Relaxed point defects in BaLa2ZnO5 (I4/mcm)

Each is one defect in a periodic cell, named by the atoms that it adds and removes. Nearby atoms may have rearranged, and its site needn't be the most stable one. Unless it was free, the lattice is the bulk crystal's, which may come from another functional.

La in place of one O atom (Ba8La17O39Zn8, charge -1), loosely relaxed in r2SCAN:
72
Lattice="-6.9045 -6.9045 0 6.9045 -6.9045 0 0 0 11.5894" pbc="T T T"
O 0.041 -6.913 0.043
O -0.038 -0.132 0.009
La 4.678 -8.116 0.058
La 1.252 -9.128 0.175
O 0.892 -11.536 1.348
O -2.405 -6.206 1.426
O -0.986 -2.602 1.447
O -1.133 -9.451 1.461
O -4.491 -8.025 1.544
O 2.588 -7.569 1.488
O 4.508 -5.609 1.516
O 1.114 -4.437 1.597
Ba -3.381 -4.202 2.647
Ba -3.368 -10.259 2.85
Ba -0.117 -6.846 2.848
Ba 0.075 -13.708 2.861
Zn -3.475 -7.112 2.892
Zn 3.627 -6.435 2.895
Zn 0.012 -3.444 2.887
Zn 0.196 -10.206 2.969
La 2.549 -8.708 3.726
O 4.806 -7.558 4.069
O -2.388 -7.928 4.25
O -0.967 -4.535 4.219
O -1.027 -11.343 4.289
O -4.481 -6.111 4.278
O 0.896 -2.419 4.288
O 2.365 -6.131 4.366
O 3.401 -10.178 5.568
La 1.202 -11.526 5.717
O 3.36 -3.489 5.673
La -1.307 -2.187 5.694
La -1.27 -9.224 5.828
La -4.714 -8.08 5.813
La -2.237 -5.73 5.841
La 4.642 -5.697 5.794
La 1.167 -4.574 5.794
O -6.869 -6.871 5.93
O -0.101 -6.828 6.062
La 2.043 -7.887 6.416
O -2.559 -7.995 7.346
O 4.42 -7.832 7.346
O -4.323 -5.802 7.27
O -1.146 -4.293 7.279
O -1.202 -11.333 7.401
O 0.946 -9.573 7.358
O 1.001 -2.497 7.35
O 2.393 -5.733 7.521
Zn -0.069 -10.459 8.719
Ba 3.42 -10.376 8.747
Zn -3.5 -6.897 8.656
Ba 6.84 -6.939 8.673
Zn -0.08 -3.447 8.67
Ba 3.388 -3.433 8.666
Zn 3.479 -6.848 8.779
Ba -0.082 -6.92 8.865
O 0.977 -11.538 9.936
O -4.549 -7.871 9.979
O 2.431 -7.946 10.013
O -2.415 -5.935 9.974
O -1.101 -2.454 10.009
O -0.915 -9.338 10.053
O 4.486 -5.946 10.111
O 0.84 -4.482 10.061
O 3.373 -3.414 11.418
La -1.122 -11.492 11.541
La -2.287 -8.171 11.538
La -4.724 -5.814 11.482
La 2.289 -5.651 11.567
La -1.206 -4.699 11.561
O -3.493 -3.529 11.567
La 1.15 -2.3 11.56

La in place of one O atom (Ba8La17O39Zn8, charge -3), loosely relaxed in r2SCAN:
72
Lattice="-6.9045 -6.9045 0 6.9045 -6.9045 0 0 0 11.5894" pbc="T T T"
O -0.063 -0.124 0.037
La 4.646 -8.126 0.092
La 1.262 -9.116 0.278
O 0.9 -11.492 1.336
O -1.161 -9.462 1.416
O -2.406 -6.242 1.376
O -0.985 -2.61 1.444
O 2.471 -7.448 1.462
O 4.496 -5.582 1.495
O -4.506 -8.02 1.566
O 1.114 -4.417 1.58
Ba -3.273 -4.188 2.649
Ba -3.364 -10.246 2.847
Ba -0.068 -6.789 2.825
Ba 0.113 -13.644 2.866
Zn -3.454 -7.087 2.891
Zn 3.597 -6.418 2.868
Zn 0.019 -3.437 2.885
Zn 0.236 -10.13 3.033
La 2.644 -8.744 3.692
O 4.872 -7.43 4.01
O -2.395 -7.944 4.247
O -1.031 -11.291 4.294
O -4.47 -6.109 4.3
O -0.932 -4.497 4.285
O 0.919 -2.41 4.26
O 2.364 -6.098 4.364
La -1.419 -2.212 5.584
O 3.362 -3.49 5.679
La 1.215 -11.531 5.756
O 3.344 -10.287 5.806
La -1.247 -9.22 5.807
La -4.74 -8.09 5.811
La 4.637 -5.714 5.766
La 1.151 -4.584 5.817
O -6.871 -6.879 5.922
La -2.248 -5.741 5.852
O -0.105 -6.861 6.037
La 2.071 -7.948 6.406
O 4.429 -7.828 7.334
O -4.355 -5.871 7.294
O -1.107 -4.355 7.301
O -1.195 -11.364 7.392
O 0.888 -9.535 7.4
O -2.544 -8.014 7.357
O 1.048 -2.51 7.387
O 2.392 -5.733 7.524
Zn -0.088 -10.491 8.73
Ba 3.414 -10.391 8.741
Ba 6.827 -6.967 8.655
Zn -3.503 -6.93 8.666
Zn -0.089 -3.434 8.666
Ba 3.397 -3.446 8.652
Ba -0.079 -6.961 8.846
Zn 3.47 -6.876 8.772
O 0.976 -11.575 9.92
O -0.958 -9.367 10.029
O -4.561 -7.876 9.993
O -2.415 -5.941 9.953
O -1.11 -2.434 10.005
O 2.461 -7.952 10.064
O 4.485 -5.929 10.083
O 0.828 -4.469 10.056
O 3.349 -3.405 11.399
La -1.113 -11.486 11.535
La -2.3 -8.174 11.523
La -4.697 -5.792 11.506
La 2.304 -5.64 11.53
La -1.202 -4.715 11.543
O -3.474 -3.572 11.531
O 0.01 -6.916 11.582
La 1.134 -2.288 11.568

La in place of one O atom (Ba8La17O39Zn8, charge +2, atomic moments summing to 0.6 μB), loosely relaxed in r2SCAN:
72
Lattice="-6.9045 -6.9045 0 6.9045 -6.9045 0 0 0 11.5894" pbc="T T T"
La -1.108 -11.466 0.004
La 4.739 -8.084 0.004
La 2.282 -5.611 0
O 4.566 -5.757 1.436
O 0.964 -11.402 1.479
O -1.052 -9.385 1.484
O -4.463 -7.922 1.534
O -2.471 -5.935 1.5
O 0.959 -4.451 1.496
O -1.01 -2.515 1.494
O 2.502 -7.863 1.684
Ba -0.25 -6.806 2.697
Ba -3.345 -3.711 2.695
Zn 3.712 -6.641 2.759
Ba -3.401 -10.31 2.863
Zn -3.49 -6.956 2.88
Ba -6.856 -6.855 2.864
Zn 0.003 -3.454 2.886
Zn 0.153 -10.2 2.968
O 4.613 -7.826 4.038
O 2.51 -5.758 4.034
O -2.419 -7.857 4.238
O -4.379 -5.871 4.234
O -1.052 -4.51 4.216
O -1.035 -11.402 4.273
La 2.174 -8.195 4.265
O 0.944 -2.482 4.253
O 3.219 -9.952 5.634
La 1.103 -11.664 5.748
O 0.369 -7.135 5.666
La 1.227 -4.733 5.734
La -1.279 -2.225 5.731
La -1.296 -9.273 5.761
La -4.716 -8.172 5.761
La -2.29 -5.774 5.758
La 4.572 -5.784 5.776
O 3.396 -3.436 5.757
O 0.027 -0.047 5.778
La 2.154 -8.194 7.134
O 0.614 -9.778 7.204
O -2.406 -7.857 7.281
O -4.365 -5.849 7.266
O -1.066 -4.51 7.289
O 0.962 -2.499 7.3
O -1.298 -11.622 7.535
O 4.575 -7.873 7.466
O 2.47 -5.775 7.477
Zn -3.483 -6.937 8.634
Zn -0.032 -3.477 8.636
Zn -0.198 -10.555 8.744
Ba 3.375 -3.428 8.662
Ba 0.022 -0.069 8.662
Ba -0.212 -6.817 8.837
Zn 3.672 -6.682 8.777
Ba -3.369 -3.669 8.83
O 2.338 -8.021 9.645
O 1.004 -11.396 10.028
O -0.994 -9.339 10.042
O -4.468 -7.899 9.988
O -2.454 -5.916 10.006
O 0.928 -4.484 10.033
O -1.034 -2.511 10.029
O 4.432 -5.94 10.264
O 3.377 -3.424 11.537
O 3.433 -10.328 11.551
La 1.243 -9.111 11.573
La -2.301 -8.159 11.555
O 0.043 -6.916 11.562
La -4.705 -5.754 11.56
La -1.174 -4.628 11.554
La 1.193 -2.26 11.567
O 0.017 -0.083 11.568

La in place of one O atom (Ba8La17O39Zn8, charge +4, atomic moments summing to 0.5 μB), relaxed in r2SCAN:
72
Lattice="-6.9045 -6.9045 0 6.9045 -6.9045 0 0 0 11.5894" pbc="T T T"
O 0.998 -11.38 1.517
O -1.024 -9.359 1.518
O -2.476 -5.929 1.49
O 4.601 -5.759 1.487
O 0.965 -4.46 1.509
O -1.008 -2.487 1.508
O -4.475 -7.929 1.556
O 2.431 -7.926 1.779
Ba -0.255 -6.764 2.669
Zn 3.681 -6.676 2.742
Ba -3.309 -3.71 2.667
Ba -3.454 -10.303 2.839
Ba -6.85 -6.907 2.836
Zn 0.028 -10.329 2.85
Zn -3.486 -6.939 2.879
Zn -0.004 -3.456 2.881
O 4.509 -7.831 4.116
O 2.526 -5.85 4.117
O -2.402 -7.826 4.242
O -4.374 -5.852 4.24
O -1.055 -4.51 4.221
O -0.894 -11.252 4.323
La 2.135 -8.225 4.278
O 0.946 -2.507 4.262
O 3.103 -9.914 5.643
O 0.446 -7.258 5.643
La -4.711 -8.167 5.743
La -2.313 -5.761 5.741
La 4.622 -5.734 5.74
La 1.227 -4.709 5.732
O 3.407 -3.447 5.736
La -1.255 -2.227 5.732
O 0.006 -0.047 5.736
La 1.141 -11.7 5.793
La -1.34 -9.217 5.793
O 0.603 -9.755 7.181
La 2.168 -8.193 7.284
O -2.419 -7.845 7.294
O -4.392 -5.873 7.294
O -1.054 -4.511 7.268
O 0.962 -2.493 7.282
O 4.556 -7.843 7.394
O 2.515 -5.804 7.393
O -1.316 -11.678 7.587
Zn -0.024 -3.477 8.625
Zn -0.198 -10.558 8.737
Zn -3.489 -6.942 8.651
Zn 3.821 -6.538 8.673
Ba 3.355 -3.383 8.672
Ba 0.071 -0.098 8.675
Ba -0.259 -6.791 8.849
Ba -3.336 -3.711 8.849
O 2.352 -8.006 9.651
O 1.018 -11.358 10.039
O -1.002 -9.341 10.037
O -4.459 -7.911 10.005
O -2.468 -5.92 10.018
O 0.947 -4.477 10.014
O -1.025 -2.506 10.013
O 4.399 -5.957 10.293
O 3.446 -10.32 11.547
La 1.24 -9.117 11.516
O 0.036 -6.913 11.547
La -1.174 -4.628 11.544
O 0.019 -0.06 11.549
La -1.132 -11.49 11.564
La -2.301 -8.153 11.556
La 4.728 -8.099 11.554
La -4.701 -5.757 11.556
La 2.255 -5.632 11.553
O 3.394 -3.434 11.551
La 1.192 -2.261 11.572

La in place of one O atom (Ba8La17O39Zn8, charge -2, atomic moments summing to 0.6 μB), loosely relaxed in r2SCAN:
72
Lattice="-6.9045 -6.9045 0 6.9045 -6.9045 0 0 0 11.5894" pbc="T T T"
O 0.031 -6.914 0.011
O -0.056 -0.13 0.027
La 4.663 -8.12 0.072
La 1.264 -9.118 0.225
O 0.896 -11.508 1.33
O -1.139 -9.452 1.444
O -2.395 -6.236 1.394
O -0.989 -2.616 1.437
O 2.519 -7.491 1.474
O 4.488 -5.583 1.502
O -4.496 -8.02 1.555
O 1.115 -4.428 1.593
Ba -3.316 -4.219 2.638
Ba -0.083 -6.813 2.847
Ba 0.101 -13.665 2.864
Ba -3.366 -10.246 2.851
Zn -3.46 -7.098 2.891
Zn 3.597 -6.411 2.88
Zn 0.013 -3.437 2.885
Zn 0.21 -10.167 3.006
La 2.617 -8.737 3.704
O 4.846 -7.474 4.017
O -2.39 -7.937 4.248
O -1.023 -11.31 4.29
O -4.47 -6.11 4.293
O -0.951 -4.513 4.256
O 0.904 -2.413 4.272
O 2.363 -6.124 4.374
La -1.376 -2.204 5.625
La 1.216 -11.523 5.738
O 3.358 -3.494 5.673
O 3.362 -10.249 5.755
La -1.261 -9.224 5.822
La -4.731 -8.085 5.812
La -2.248 -5.737 5.85
La 4.641 -5.703 5.776
La 1.156 -4.582 5.81
O -6.874 -6.879 5.92
O -0.108 -6.85 6.043
La 2.063 -7.923 6.413
O 4.431 -7.824 7.338
O -4.347 -5.849 7.285
O -1.122 -4.329 7.29
O -1.201 -11.353 7.399
O 0.895 -9.54 7.385
O -2.553 -8.011 7.356
O 1.02 -2.503 7.365
O 2.389 -5.732 7.527
Zn -0.083 -10.481 8.727
Ba 3.417 -10.385 8.735
Ba 6.834 -6.954 8.658
Zn -3.505 -6.92 8.662
Zn -0.086 -3.436 8.666
Ba 3.391 -3.44 8.657
Ba -0.078 -6.944 8.848
Zn 3.479 -6.86 8.774
O 0.977 -11.564 9.924
O -0.928 -9.357 10.05
O 2.457 -7.952 10.039
O -4.556 -7.873 9.991
O -2.415 -5.942 9.96
O -1.11 -2.44 10.005
O 4.484 -5.934 10.099
O 0.833 -4.467 10.059
O 3.361 -3.405 11.411
La -1.115 -11.491 11.539
La -2.286 -8.175 11.529
La -4.707 -5.799 11.494
La 2.294 -5.639 11.544
La -1.202 -4.714 11.549
O -3.482 -3.55 11.542
La 1.145 -2.29 11.565

La in place of one Ba atom (Ba7La17O40Zn8, charge +1), loosely relaxed in r2SCAN:
72
Lattice="-6.9045 -6.9045 0 6.9045 -6.9045 0 0 0 11.5894" pbc="T T T"
La -1.197 -11.564 0.019
La 1.216 -9.15 -0.001
La -2.241 -8.111 0.002
La 4.663 -8.102 0.02
La -4.655 -5.706 0.018
La 1.209 -2.242 0.019
O 0.007 -6.906 0.078
O 0 -13.807 0.425
O 1.075 -11.239 1.51
O -4.337 -7.97 1.512
O 4.338 -5.833 1.51
O -1.064 -2.567 1.507
O -1.079 -9.392 1.587
O 2.492 -7.986 1.585
O -2.484 -5.823 1.59
O 1.084 -4.415 1.584
Ba -3.45 -10.355 2.831
Ba -3.447 -3.449 2.825
Zn -0.001 -10.379 2.89
Zn -3.473 -6.898 2.893
Ba 0.001 -6.902 2.888
Zn 3.477 -6.907 2.889
Zn 0.008 -3.43 2.889
La -6.896 -6.906 2.997
O -0.857 -11.692 4.08
O 4.79 -7.764 4.078
O -4.785 -6.039 4.082
O 0.862 -2.118 4.08
O 0.854 -9.351 4.314
O -2.447 -7.75 4.319
O 2.453 -6.054 4.316
O -0.848 -4.453 4.316
O -3.449 -10.353 5.611
O -3.447 -3.453 5.605
La 1.185 -11.562 5.771
La -1.227 -9.12 5.826
La -4.664 -8.088 5.763
La 2.218 -8.136 5.828
La -2.209 -5.672 5.832
La 4.664 -5.72 5.769
La 1.234 -4.688 5.828
La -1.177 -2.235 5.768
O 0.001 -13.804 5.903
O 0.005 -6.904 5.903
O -1.023 -11.276 7.262
O 4.375 -7.93 7.262
O -4.374 -5.882 7.256
O 1.028 -2.53 7.262
O 1.063 -9.385 7.379
O -2.482 -7.967 7.376
O 2.486 -5.843 7.378
O -1.055 -4.418 7.378
Ba 0.001 -13.805 8.678
Zn -0.001 -10.38 8.692
Zn -3.475 -6.899 8.688
Ba -0.004 -6.901 8.732
Zn 3.477 -6.908 8.692
Ba -3.45 -3.455 8.694
Ba 3.456 -3.457 8.694
Zn 0.009 -3.426 8.693
O 0.936 -11.48 10.022
O -4.576 -7.835 10.018
O 4.577 -5.969 10.022
O -0.928 -2.325 10.023
O -0.947 -9.349 10.061
O 2.446 -7.852 10.061
O -2.442 -5.959 10.057
O 0.95 -4.458 10.064
O -3.447 -10.353 11.469
O -3.447 -3.451 11.47
La 2.247 -5.689 11.588
La -1.215 -4.668 11.586

La in place of one Zn atom (Ba8La17O40Zn7, charge +1), loosely relaxed in r2SCAN:
72
Lattice="-6.9045 -6.9045 0 6.9045 -6.9045 0 0 0 11.5894" pbc="T T T"
O 1.087 -11.389 1.34
O -1.041 -9.261 1.322
O -4.469 -7.918 1.539
O -2.439 -5.895 1.535
O 2.44 -7.915 1.557
O 4.519 -5.83 1.606
O 1.005 -4.453 1.568
O -1.002 -2.443 1.566
La -0.045 -10.377 2.896
Zn -3.448 -6.909 2.888
Zn 3.465 -6.889 2.904
Ba 0.002 -6.774 2.885
Zn -0.011 -3.457 2.9
Ba -3.331 -3.448 2.895
Ba 3.299 -3.45 2.897
Ba 0.003 -0.145 2.901
O -2.408 -7.959 4.206
O -4.492 -5.879 4.218
O -1.01 -4.465 4.231
O 0.999 -2.452 4.231
O 4.462 -7.919 4.255
O 2.437 -5.892 4.255
O 1.089 -9.318 4.425
O -1.057 -11.43 4.503
La -4.668 -8.115 5.801
O -0.017 -6.89 5.818
La -2.252 -5.702 5.803
La 1.196 -4.656 5.822
O -3.42 -3.478 5.834
O 3.414 -3.434 5.834
La -1.205 -2.252 5.82
O 0.015 -0.04 5.839
La 1.22 -11.585 5.911
La -1.234 -9.14 5.917
La 2.278 -8.078 5.873
La 4.611 -5.748 5.9
O -2.469 -7.895 7.349
O -4.446 -5.923 7.349
O -0.995 -4.459 7.338
O 0.994 -2.461 7.338
O -1.027 -11.38 7.399
O 1.007 -9.354 7.366
O 4.46 -7.926 7.381
O 2.429 -5.891 7.383
Zn 0 -10.357 8.691
Zn -3.455 -6.904 8.687
Ba -0.001 -6.869 8.687
Zn 3.448 -6.906 8.699
Ba -3.418 -3.453 8.691
Zn -0.004 -3.455 8.691
Ba 3.41 -3.454 8.691
Ba -0.001 -0.04 8.693
O 1.019 -11.365 10.003
O -1.011 -9.335 9.997
O -4.475 -7.92 10.002
O 2.461 -7.894 10.032
O -2.438 -5.888 10.004
O 4.433 -5.92 10.045
O 0.998 -4.443 10.045
O -0.994 -2.449 10.042
La -1.225 -11.575 11.466
La 1.221 -9.129 11.477
La -2.285 -8.067 11.494
O 0.023 -6.86 11.542
La -4.623 -5.732 11.504
O -3.412 -3.428 11.548
La 4.665 -8.113 11.586
La 2.238 -5.691 11.585
La -1.201 -4.648 11.566
O 3.426 -3.465 11.552
La 1.198 -2.252 11.565
O -0.015 -0.017 11.555

Zn in place of one O atom (Ba8La16O39Zn9, charge +2), loosely relaxed in r2SCAN:
72
Lattice="-6.9045 -6.9045 0 6.9045 -6.9045 0 0 0 11.5894" pbc="T T T"
La 4.662 -8.129 0.007
O -0.009 -6.913 0.017
La 2.225 -5.7 0.006
O -3.457 -3.465 0.012
O 0.96 -11.408 1.529
O -1.054 -9.407 1.529
O -4.482 -7.939 1.549
O -2.485 -5.936 1.539
O 4.418 -5.935 1.54
O 0.996 -4.445 1.549
O -0.995 -2.459 1.548
O 2.394 -7.976 1.69
Zn -0.091 -10.452 2.832
Ba -0.248 -6.61 2.842
Ba -3.164 -3.7 2.844
Zn -3.514 -6.967 2.907
Zn 0.065 -3.386 2.892
Ba 3.425 -3.433 2.89
Ba 0.023 -0.029 2.88
Zn 3.502 -6.857 2.96
Zn 1.558 -8.804 3.198
O -0.982 -4.433 4.24
O -0.904 -11.266 4.324
O -2.452 -7.89 4.258
O 4.49 -7.87 4.292
O -4.441 -5.906 4.257
O 2.476 -5.877 4.288
O 1.016 -2.434 4.264
O 3.41 -10.321 5.747
O 0.034 -6.949 5.748
O 0.01 -13.793 5.812
La 1.228 -11.587 5.829
O -3.438 -10.348 5.809
La -1.232 -9.132 5.828
La -4.657 -8.111 5.814
La 4.682 -5.669 5.81
La 1.22 -4.647 5.809
La -1.194 -2.234 5.806
La -2.256 -5.707 5.854
La 2.315 -8.044 6.006
O 0.965 -9.392 7.269
O -2.447 -7.891 7.343
O -4.436 -5.895 7.346
O -1.01 -4.466 7.336
O 0.997 -2.457 7.343
O -1.022 -11.383 7.376
O 4.43 -7.911 7.365
O 2.447 -5.929 7.364
Zn -0.012 -10.37 8.684
Zn -3.471 -6.925 8.697
Ba -0.029 -6.896 8.714
Zn 3.454 -6.904 8.74
Ba 6.887 -6.917 8.7
Ba -3.441 -3.481 8.711
Zn -0.001 -3.454 8.681
Ba 3.439 -3.472 8.693
O 1.015 -11.343 10.035
O -0.987 -9.344 10.034
O -2.453 -5.912 10.021
O 0.973 -4.477 10.042
O -1.021 -2.479 10.044
O -4.456 -7.907 10.051
O 2.44 -7.921 10.073
O 4.436 -5.919 10.066
La 1.166 -9.19 11.51
La -1.209 -4.664 11.492
La -1.226 -11.588 11.569
La -2.27 -8.134 11.577
La -4.684 -5.728 11.573
O 3.432 -3.476 11.565
La 1.199 -2.258 11.574
O -0.021 -0.022 11.566

Zn in place of one O atom (Ba8La16O39Zn9, charge +4), relaxed in r2SCAN:
72
Lattice="-6.9045 -6.9045 0 6.9045 -6.9045 0 0 0 11.5894" pbc="T T T"
La 4.704 -8.124 0.034
O 0.052 -6.898 0.016
La 2.248 -5.707 0.043
La 1.264 -2.236 0.027
O 0.052 -13.755 0.092
O -3.35 -10.346 0.077
La -2.165 -8.099 0.068
La -4.616 -5.708 0.059
O -4.438 -7.87 1.616
O 4.462 -5.988 1.587
O -2.386 -5.92 1.593
O 1.024 -4.443 1.608
O -0.935 -2.427 1.599
O 1.133 -11.183 1.678
O -0.731 -9.238 1.736
O 2.369 -7.999 1.697
Zn 1.213 -9.166 2.606
Zn -0.387 -10.831 2.815
Ba -3.149 -3.612 2.847
Ba -0.12 -6.6 2.923
Ba 0.027 -0.152 2.89
Zn -3.434 -6.906 2.972
Zn 3.495 -6.933 2.996
Ba 3.356 -3.465 2.953
Zn 0.057 -3.41 2.96
O -1.101 -11.506 4.332
O -2.444 -7.949 4.315
O 2.461 -5.898 4.317
O -1.025 -4.358 4.347
O 1.063 -2.43 4.303
O 1.112 -9.577 4.416
O 4.315 -8.112 4.356
O -4.212 -5.751 4.381
La 1.121 -11.701 5.834
La -1.207 -9.237 5.811
O 0.022 -6.937 5.848
La -4.549 -8.135 5.862
La 2.184 -8 5.865
O -6.866 -6.937 5.864
La -2.13 -5.846 5.891
La 4.584 -5.732 5.917
La 1.248 -4.597 5.873
O 3.468 -3.47 5.86
La -1.053 -2.161 5.863
O 1.207 -9.549 7.311
O 4.325 -8.059 7.318
O -4.263 -5.783 7.332
O -1.093 -4.312 7.337
O -1.001 -11.368 7.352
O -2.407 -7.935 7.376
O 2.454 -5.907 7.387
O 1.066 -2.459 7.381
Zn 0.053 -10.392 8.668
Zn -3.406 -6.896 8.732
Zn 3.491 -6.935 8.704
Zn 0.024 -3.434 8.724
Ba -3.422 -10.335 8.753
Ba -6.831 -6.928 8.798
Ba 0.014 -6.884 8.764
Ba -3.391 -3.487 8.788
O -0.921 -9.353 10.049
O 4.524 -5.944 10.028
O 1.01 -11.391 10.075
O -4.42 -7.862 10.094
O 2.499 -7.849 10.092
O -2.379 -5.951 10.097
O 1.024 -4.453 10.077
O -0.91 -2.398 10.094
La 1.222 -9.187 11.359
La -1.211 -11.622 11.512
La -1.142 -4.651 11.548
O -3.393 -3.452 11.577

Zn in place of one O atom (Ba8La16O39Zn9, charge -2, atomic moments summing to 1.1 μB), relaxed in r2SCAN:
72
Lattice="-6.9045 -6.9045 0 6.9045 -6.9045 0 0 0 11.5894" pbc="T T T"
La 4.67 -8.064 0.034
La 2.291 -5.684 0.036
La 1.209 -9.151 0.108
O -0.044 -6.938 0.054
O -3.482 -3.499 0.074
O 2.606 -7.747 1.268
O 0.819 -11.573 1.411
O -1.206 -9.533 1.411
O -4.521 -7.958 1.549
O -2.532 -5.995 1.489
O 4.515 -5.848 1.472
O 1.001 -4.429 1.555
O -0.968 -2.436 1.555
Zn -0.06 -10.418 2.802
Zn -3.528 -6.981 2.894
Ba 6.795 -6.868 2.874
Ba -0.198 -6.687 2.867
Ba -3.219 -3.65 2.863
Ba 3.491 -3.557 2.878
Zn 0.065 -3.388 2.911
Zn 3.018 -7.339 3.221
Zn 1.359 -9.008 3.77
O -1.032 -11.379 4.241
O -2.447 -7.871 4.256
O 4.669 -7.764 4.314
O -4.386 -5.891 4.268
O 2.599 -5.688 4.314
O -0.966 -4.421 4.267
O 1.018 -2.441 4.295
La 1.217 -11.561 5.783
La -1.205 -9.141 5.786
La -4.631 -8.084 5.792
O -6.805 -6.873 5.83
La 4.662 -5.695 5.763
La 1.227 -4.633 5.818
La -1.179 -2.224 5.82
O -3.428 -10.263 5.854
O 0.032 -6.829 5.884
La -2.227 -5.678 5.876
O -3.362 -3.419 5.909
La 2.318 -8.042 6.107
O 0.967 -9.39 7.334
O -2.411 -7.852 7.345
O -4.411 -5.873 7.347
O -1.004 -11.373 7.357
O 4.542 -7.852 7.409
O 2.484 -5.829 7.412
O -0.977 -4.451 7.369
O 1.016 -2.421 7.385
Ba 0.005 -13.791 8.666
Ba -3.437 -10.358 8.672
Zn -0.008 -10.366 8.701
Zn -3.449 -6.902 8.692
Ba -0.012 -6.91 8.75
Zn 3.449 -6.909 8.741
Zn 0.002 -3.447 8.705
Ba -3.463 -3.466 8.757
O 1.036 -11.374 9.997
O -1.031 -9.329 9.99
O 2.385 -7.985 9.97
O -4.445 -7.907 10.023
O -2.433 -5.878 10.012
O 4.426 -5.915 10.043
O 0.927 -4.509 10.056
O -1.07 -2.536 10.056
La -1.202 -11.557 11.545
O 3.353 -3.449 11.497
O 0.001 -0.096 11.472
La -2.293 -8.149 11.572
La -4.697 -5.75 11.573
La -1.218 -4.672 11.559
La 1.176 -2.276 11.564

Zn in place of one O atom (Ba8La16O39Zn9, charge -4), loosely relaxed in r2SCAN:
72
Lattice="-6.9045 -6.9045 0 6.9045 -6.9045 0 0 0 11.5894" pbc="T T T"
La 4.692 -8.036 0.017
La 2.319 -5.667 0.023
La -1.221 -4.677 0.038
O -0.032 -6.938 0.086
O -3.485 -3.49 0.091
La 1.224 -9.134 0.176
O 2.674 -7.685 1.241
O 0.795 -11.614 1.361
O -1.257 -9.555 1.365
O -2.598 -6.067 1.442
O 4.555 -5.798 1.436
O -4.557 -7.992 1.559
O 1.069 -4.395 1.56
O -0.928 -2.368 1.555
Zn -0.051 -10.402 2.757
Zn -3.553 -7.007 2.89
Ba 6.779 -6.854 2.871
Ba -0.218 -6.72 2.889
Ba -3.236 -3.668 2.878
Ba 3.5 -3.576 2.875
Zn 0.034 -3.417 2.903
Zn 2.93 -7.436 3.231
Zn 1.309 -9.087 3.854
O -1.055 -11.396 4.215
O -2.461 -7.881 4.255
O 4.651 -7.774 4.313
O -4.387 -5.923 4.283
O 2.584 -5.721 4.319
O -0.946 -4.408 4.33
O 1.009 -2.441 4.286
La 4.659 -5.699 5.747
La 1.23 -11.511 5.762
O -3.451 -10.274 5.831
La -1.175 -9.134 5.771
La -4.631 -8.075 5.777
O -6.815 -6.884 5.819
La 1.22 -4.633 5.816
La -1.184 -2.235 5.821
O 0.005 -6.787 5.94
La -2.23 -5.68 5.901
O -3.31 -3.436 5.957
La 2.318 -8.04 6.077
O -1.009 -11.347 7.34
O 1.016 -9.359 7.404
O -2.413 -7.861 7.363
O 4.581 -7.847 7.425
O -4.399 -5.875 7.351
O 2.479 -5.786 7.436
O -0.985 -4.448 7.411
O 1.018 -2.417 7.394
Ba 0.025 -13.777 8.637
Ba -3.429 -10.339 8.645
Zn 0.002 -10.356 8.698
Zn -3.438 -6.894 8.698
Zn 3.449 -6.907 8.72
Zn 0.005 -3.445 8.722
Ba 3.44 -10.357 8.77
Ba 0.004 -6.91 8.765
O 1.046 -11.39 9.97
O -1.029 -9.316 9.975
O 2.415 -7.956 10
O -4.457 -7.908 10.005
O -2.435 -5.882 10.035
O 4.445 -5.898 10.005
O 0.921 -4.515 10.067
O -1.076 -2.538 10.061
O 3.35 -3.441 11.44
O 0.004 -0.098 11.421
La -1.175 -11.53 11.496
La -2.318 -8.148 11.559
La -4.701 -5.771 11.56
La 1.154 -2.295 11.56

Zn in place of one O atom (Ba8La16O39Zn9, charge +3, atomic moments summing to 0.4 μB), loosely relaxed in r2SCAN:
72
Lattice="-6.9045 -6.9045 0 6.9045 -6.9045 0 0 0 11.5894" pbc="T T T"
La 4.7 -8.135 0.038
O 0.049 -6.896 0.006
La 2.25 -5.707 0.044
La 1.265 -2.24 0.035
O -3.346 -10.345 0.086
La -2.171 -8.103 0.067
O -6.848 -6.85 0.1
La -4.611 -5.698 0.058
O -4.422 -7.885 1.6
O 4.458 -5.973 1.574
O -2.392 -5.905 1.606
O 1.029 -4.446 1.603
O -0.949 -2.443 1.601
O 1.143 -11.17 1.67
O -0.727 -9.238 1.712
O 2.395 -7.993 1.673
Zn 1.215 -9.151 2.555
Zn -0.37 -10.815 2.821
Ba -3.155 -3.616 2.943
Ba 0.029 -0.149 2.936
Zn -3.435 -6.925 2.965
Zn 3.504 -6.916 2.984
Ba -0.12 -6.612 2.957
Ba 3.364 -3.468 2.964
Zn 0.062 -3.418 2.952
O -1.103 -11.494 4.323
O 4.411 -8.019 4.326
O -2.434 -7.942 4.308
O 2.458 -5.907 4.303
O -4.314 -5.849 4.349
O -0.981 -4.402 4.33
O 1.059 -2.437 4.293
O 1.047 -9.53 4.369
La 1.161 -11.665 5.835
La -1.202 -9.21 5.818
O 0.022 -6.934 5.835
La -4.582 -8.124 5.859
La 2.216 -8.047 5.857
O -6.867 -6.931 5.868
La -2.164 -5.809 5.899
La 4.614 -5.747 5.908
La 1.247 -4.627 5.874
O 3.463 -3.465 5.86
La -1.085 -2.199 5.87
O 4.391 -8.003 7.35
O -0.996 -11.37 7.356
O 1.123 -9.46 7.351
O -2.411 -7.929 7.385
O 2.461 -5.917 7.389
O -4.328 -5.843 7.365
O -1.018 -4.404 7.387
O 1.054 -2.461 7.388
Zn 0.026 -10.39 8.677
Ba -3.424 -10.34 8.745
Zn -3.415 -6.914 8.743
Ba 0.014 -6.883 8.723
Zn 3.502 -6.916 8.711
Ba -3.39 -3.488 8.726
Zn 0.041 -3.439 8.739
Ba -6.835 -6.927 8.768
O 4.524 -5.927 10.042
O 1.01 -11.385 10.072
O -0.94 -9.36 10.064
O -4.423 -7.882 10.103
O 2.513 -7.844 10.091
O -2.401 -5.955 10.109
O 1.045 -4.441 10.094
O -0.913 -2.408 10.101
La 1.233 -9.189 11.325
La -1.209 -11.618 11.524
La -1.161 -4.647 11.553
O -3.401 -3.448 11.565
